Relaxed crystal structures

Hf2TiN3 (I4/mmm), relaxed in PBEsol:
{"group": "I4/mmm", "cell": {"a": 3.127, "c": 13.295}, "sites": [["Hf", "4e", 0, 0, 0.3398], ["Ti", "2a", 0, 0, 0], ["N", "2b", 0, 0, 0.5], ["N", "4e", 0, 0, 0.1665]]}
